Relaxed surfaces of W2SeS3As3Si3 (R3)

Miller indices refer to the conventional cell with roughly a = 6.4 Å, c = 44.3 Å. A slab's termination, or an adsorbate's site, needn't be the most stable one. Unless it was free, the lattice is the bulk crystal's, which may come from another functional.

A (0001) slab (6 As, 6 S, 2 Se, 6 Si and 4 W atoms), relaxed in r2SCAN+D4 with the first 10 atoms held:
24
Lattice="6.3727 0 0 -3.1863 5.5189 0 0 0 26.0709" pbc="T T F"
S -1.587 2.753 10.63
S 1.596 2.768 10.63
S -0.008 5.517 10.63
Se 0 0 10.776
As 4.25 0 14.205
As 1.061 1.838 14.205
As -2.125 3.681 14.205
Si 2.124 0 15.278
Si -1.063 1.839 15.278
Si 2.125 3.679 15.278
Se 0 0 7.373
S -1.59 2.758 7.515
S 1.593 2.763 7.515
S -0.003 5.517 7.515
W 1.613 0.936 9.073
W 4.756 0.929 9.073
W 0 3.679 9.072
W 3.19 3.654 9.073
Si 2.125 0 17.626
Si -1.063 1.84 17.626
Si 2.124 3.679 17.626
As 4.249 0 18.7
As 1.062 1.839 18.7
As -2.125 3.68 18.7

A (0001) slab (6 As, 6 S, 2 Se, 6 Si and 4 W atoms), relaxed in r2SCAN+D4:
24
Lattice="6.3727 0 0 -3.1863 5.5189 0 0 0 27.1487" pbc="T T F"
Si 2.125 0.002 7.718
Si 5.309 1.839 7.718
Si 2.126 3.678 7.718
As 1.061 1.841 8.746
As -2.123 3.68 8.746
As 1.062 5.517 8.746
Se 0 3.679 11.866
S 1.598 0.914 12.018
S 4.782 0.927 12.018
S 3.179 3.678 12.018
W 0.008 1.817 13.574
W 3.186 1.84 13.574
W -1.617 4.603 13.574
W 1.608 4.618 13.574
S 1.598 0.914 15.13
S 4.782 0.927 15.13
S 3.179 3.678 15.13
Se 0 3.679 15.282
As 1.061 1.84 18.404
As -2.123 3.68 18.404
As 1.062 5.517 18.404
Si 2.125 0.002 19.431
Si 5.309 1.839 19.431
Si 2.126 3.678 19.431

A (0 1 -1 11) slab (24 As, 24 S, 8 Se, 24 Si and 16 W atoms), relaxed in r2SCAN+D4 with the first 36 atoms held:
96
Lattice="6.3727 0 0 3.1863 25.0467 0 0 0 28.1275" pbc="T T F"
As 4.25 23.612 11.705
W 3.192 14.622 11.91
W 6.373 14.642 11.895
As 4.248 5.672 12.087
S 6.364 17.044 12.07
Se 3.186 17.132 12.188
Si 5.311 3.554 12.303
Si 8.497 24.244 12.572
Se 6.373 10.666 12.688
S 3.178 10.751 12.807
As 7.434 22.127 12.788
As 1.064 4.188 13.169
Si 2.124 2.069 13.387
W 1.612 12.427 13.511
W 4.755 12.419 13.517
S 4.785 14.812 13.699
S 7.968 14.823 13.69
Si 5.311 22.757 13.656
As 4.247 20.638 13.874
As 4.247 2.701 14.253
S 1.599 8.518 14.436
S 4.782 8.53 14.427
Si 5.311 0.582 14.471
Si 8.496 21.271 14.74
As 7.437 19.153 14.958
W 3.186 10.183 15.148
W 6.379 10.163 15.162
As 1.062 1.213 15.339
S 3.178 12.585 15.322
Se 6.373 12.673 15.44
Si 5.311 24.142 15.556
Si 5.311 19.785 15.824
Se 3.186 6.207 15.94
As 4.248 17.668 16.041
S 6.364 6.292 16.059
As 7.436 24.775 16.421
As 1.199 8.769 7.118
Si 5.327 8.902 7.06
As 1.252 4.78 7.373
S 3.102 20.912 7.549
Se 6.509 21.039 7.48
S 7.96 17.502 7.856
S 4.788 17.629 7.9
As 4.327 6.963 8.241
Si 1.85 6.927 8.325
As 4.238 2.855 8.398
Si 5.492 4.844 8.393
W 3.071 19.119 8.741
W 6.493 19.129 8.735
Si 2.138 3.623 9.274
Se 3.194 15.169 9.434
As 1.062 1.507 9.519
S 6.363 15.243 9.552
Si 5.507 6.208 10.205
W 4.804 16.92 10.266
W 7.937 16.907 10.27
Si 5.312 2.133 10.402
S 4.79 19.387 10.422
As 4.25 0.02 10.626
As 1.241 7.178 10.649
S 7.962 19.371 10.559
Si 2.129 5.023 11.189
S 4.783 12.981 11.177
S 7.967 12.989 11.171
Si 2.13 0.68 11.484
Si 8.503 22.659 16.645
W 1.57 7.951 16.776
W 4.8 7.957 16.772
S 4.779 10.354 16.949
Si 8.502 18.321 16.939
S 1.599 10.348 16.954
As 7.614 16.166 17.483
As 4.251 23.319 17.503
S 1.603 3.983 17.62
S 4.789 3.971 17.631
Si 5.313 21.205 17.727
Si 5.506 17.136 17.924
W 3.195 5.649 18.425
W 6.376 5.695 18.373
S 6.371 8.102 18.59
As 7.435 21.836 18.612
Se 3.188 8.162 18.71
Si 8.512 19.72 18.856
Si 5.492 18.5 19.736
As 4.239 20.488 19.733
W 1.404 3.553 19.847
Si 8.223 16.419 19.805
W 4.988 3.552 19.857
As 4.326 16.38 19.888
S 1.561 5.817 20.257
S 4.827 5.817 20.262
Se 6.384 1.603 20.354
As 7.625 18.565 20.758
As 7.569 14.58 21.019
Si 5.325 14.447 21.074
S 3.193 2.873 21.196

A (10-17) slab (18 As, 18 S, 6 Se, 18 Si and 12 W atoms), relaxed in r2SCAN+D4 with the first 26 atoms held:
72
Lattice="6.3727 0 0 -3.1863 19.5875 0 0 0 27.3999" pbc="T T F"
As 4.247 9.673 11.529
As 4.25 3.867 11.713
Se 0 14.676 12.048
S 3.178 14.787 11.953
S -1.591 18.941 11.978
S 1.599 18.95 11.988
Si 2.124 8.865 12.234
W 0.006 17.185 12.333
W 3.186 17.168 12.314
Si 5.311 5.884 12.394
As 1.062 10.884 12.917
As 1.061 5.075 13.098
Si -1.061 10.074 13.62
Si 2.124 7.094 13.78
Se 0 1.283 13.967
S -1.591 16.595 14.024
S 1.599 16.604 14.035
S 3.178 1.174 14.065
As 4.25 12.092 14.301
W -1.575 18.971 14.38
W 1.569 18.978 14.388
As 4.247 6.286 14.486
Si 2.124 11.284 15.007
Si -1.062 8.303 15.166
As 1.061 13.301 15.687
As 1.064 7.495 15.871
Se 3.264 11.906 6.611
S -0.037 12.023 6.711
As 1.225 5.844 7.299
As 4.387 3.369 7.566
S -1.601 15.284 7.741
S 1.602 15.127 7.755
W 3.324 13.487 8.241
Si 2.285 3.997 8.319
Si 5.463 5.456 8.253
W -0.132 13.5 8.253
As 4.25 7.418 8.726
Si 2.144 6.511 9.428
Si 5.476 3.721 9.721
S 1.605 12.866 9.823
Se 0.01 17.2 9.797
S 3.175 17.104 9.896
As 1.226 2.7 9.985
S -1.599 12.852 9.984
As 1.054 8.537 10.137
W -1.622 15.326 10.233
W 1.619 15.307 10.22
Si -1.048 7.679 10.846
Si 2.139 4.708 10.967
S 1.609 3.083 16.122
S 4.782 3.072 16.111
S -0.004 18.421 16.123
Se 3.186 18.344 16.227
Si -1.05 12.464 16.43
W 3.188 1.227 16.453
W 0.009 1.269 16.513
Si 2.14 9.492 16.558
As 4.245 8.64 17.264
As -1.959 14.478 17.407
Si 2.288 13.463 17.676
Si -1.044 10.671 17.975
S 1.636 0.696 18.269
S 4.75 0.696 18.263
W 1.823 2.993 18.385
W 4.567 2.994 18.377
As 1.064 9.769 18.676
Si 2.278 11.731 19.146
Si -0.9 13.186 19.076
Se 3.196 4.743 19.417
S 0.006 3.401 19.812
As 1.2 13.817 19.833
As 4.41 11.342 20.102

A (1 0 -1 10) slab (24 As, 24 S, 8 Se, 24 Si and 16 W atoms), relaxed in r2SCAN+D4 with the first 36 atoms held:
96
Lattice="6.3727 0 0 0 23.5853 0 0 0 28.6469" pbc="T T F"
S 1.596 22.4 11.932
S 4.785 22.412 11.941
As 4.25 11.764 11.973
Si 2.124 6.752 12.342
S 6.364 18.308 12.64
W 0 20.715 12.576
W 3.192 20.735 12.591
Si 2.124 11.094 12.811
Se 3.186 18.215 12.753
As 1.061 13.198 13.124
As 4.247 6.082 13.179
Se 0 1.066 13.55
Si 5.311 8.187 13.492
S 3.178 0.975 13.665
Si 5.31 12.528 13.961
As 1.064 7.516 14.329
As 4.248 14.636 14.277
W 1.612 22.854 14.292
W 4.755 22.862 14.298
S 1.596 20.452 14.361
S 4.785 20.463 14.37
Si 2.125 9.622 14.644
Si 2.125 13.963 15.113
S 1.599 3.131 15.395
S 4.782 3.12 15.386
As 1.064 16.068 15.427
As 4.248 8.95 15.48
Si 5.31 11.057 15.795
W 3.186 1.435 16.03
W 0.006 1.454 16.045
S 3.178 22.613 16.094
Se 0 22.519 16.207
Si 5.311 15.398 16.265
As 1.061 10.387 16.633
As 4.247 17.503 16.578
Si 2.124 12.492 16.946
Si 2.121 1.525 7.045
As 4.366 1.654 7.082
As 4.41 5.629 7.449
Se 0.13 14.539 7.864
S 3.098 14.663 7.94
As 1.124 3.427 8.29
Si 5.016 3.46 8.343
S 4.787 17.923 8.445
S 1.587 18.053 8.407
Si 2.291 5.541 8.498
As 1.046 7.537 8.483
W 0.121 16.386 9.208
W 3.07 16.396 9.216
Si 5.324 6.753 9.355
As 4.252 8.869 9.66
Se 3.195 20.307 10.093
S 6.363 20.228 10.208
Si 2.289 4.132 10.285
Si 2.113 8.235 10.498
As 4.412 3.153 10.657
As 1.066 10.345 10.825
W 1.565 18.532 10.848
W 4.804 18.519 10.843
S 4.79 16.047 10.881
S 1.588 16.057 11.019
Si 5.327 5.287 11.219
Si 5.314 9.653 11.651
As 1.038 4.637 12.2
Se 3.195 5.395 16.991
S 0 5.292 17.069
Si 2.129 16.806 17.446
W 1.576 3.608 17.747
W 4.806 3.603 17.742
S 1.6 1.201 17.829
S 4.78 1.197 17.824
As 4.245 11.789 17.776
Si 5.311 13.889 18.102
As 1.24 18.932 18.092
Si 5.504 17.942 18.486
S 1.612 7.54 18.743
S 4.797 7.553 18.754
As 1.061 13.217 18.953
Si 2.138 15.319 19.296
W 0.011 5.8 19.419
S 0.004 3.388 19.55
W 3.203 5.845 19.487
Se 3.194 3.322 19.672
As 4.236 14.508 20.139
Si 5.49 16.495 20.233
Si 1.849 18.571 20.4
As 4.325 18.605 20.484
W 1.412 7.882 20.985
W 4.996 7.883 20.994
S 1.564 5.603 21.304
S 4.84 5.603 21.31
As 1.25 16.382 21.25
Se 0.019 9.814 21.557
As 1.195 20.35 21.699
Si 5.323 20.48 21.762
S 3.201 8.509 22.359
